Crystal record: La4CoPd3Ge4N4 (I-42m)

This crystal was modelled from LaNiGeN (P4/nmm; itself a constructed crystal) by replacing Ni by Pd, then replacing 25% of the Pd by Co in an ordered pattern.

Structure relaxed by r2SCAN in the program VASP. Relaxed separately: PBEsol (Quantum ESPRESSO) and the machine-learned potential PET-OMat-S.

Computing times, on virtual CPUs of a shared Intel Xeon server
Method | k-points | One run
r2SCAN (VASP) | 6×6×6 | not given
PBEsol (Quantum ESPRESSO) | 6×6×6 | 5.2 min on 8 CPUs
PET-OMat-S | n/a | under 1 s on 1 CPU
One run is the wall time to compute the 16-atom cell from scratch, at fixed geometry with those k-points, plus any analysis of its bands, orbitals and charges, which differs between methods.

The properties listed below are for a state with no moment on Co. The density of states is a broadened average over interpolated bands, and can be 20% or more from the value at the Fermi level itself.

The crystal is tetragonal (I-42m). Its primitive cell in extended XYZ format, in Å:
16
Lattice="-3.944 3.944 0 -3.944 -3.944 0 3.944 0 8.7908" pbc="T T T"
N 1.99 0 5.465
N -1.99 0 5.465
N -3.944 -1.99 3.326
N -3.944 1.99 3.326
Co 0 0 0
Pd -3.944 0 0
Pd -1.972 -1.972 0
Pd -1.972 1.972 0
Ge 2.09 0 7.366
Ge -2.09 0 7.366
Ge -3.944 -2.09 1.424
Ge -3.944 2.09 1.424
La -5.894 0 3.085
La -1.994 0 3.085
La 0 1.95 5.705
La 0 -1.95 5.705

At 0 K, PET-OMat-S finds no imaginary vibration in a supercell of 64 atoms.

Formation energy (eV/atom): r2SCAN gives −1.029, PBEsol gives −0.981, PET-OMat-S gives −0.933
Volume per atom (Å³): r2SCAN gives 17.09, PBEsol gives 16.71, PET-OMat-S gives 17.34
Bulk modulus (GPa): PET-OMat-S gives 118
Density of states within 0.4 eV of E_F (states/eV per atom): r2SCAN gives 0.36, PBEsol gives 0.38

It has no band gap in r2SCAN.